Relaxed structures from a DFT study of a 3-layer stack of H-MoTe2 in AbA BcB AbA stacking; sites lettered from the bottom, anions in capitals

They can include metastable forms, forms that only their symmetry keeps from distorting, and reference structures, such as a clean host or a free molecule. Many lattices were held, and may come from another functional.

A free-standing sheet (3 Mo and 6 Te atoms), relaxed in optB86b-vdW:
9
Lattice="3.047 -1.7592 0 3.047 1.7592 0 0 0 32" pbc="T T F"
Te 0 0 7.1
Mo 2.031 0 8.915
Te 0 0 10.736
Te 2.031 0 14.182
Mo 4.063 0 16
Te 2.031 0 17.818
Te 0 0 21.264
Mo 2.031 0 23.085
Te 0 0 24.9
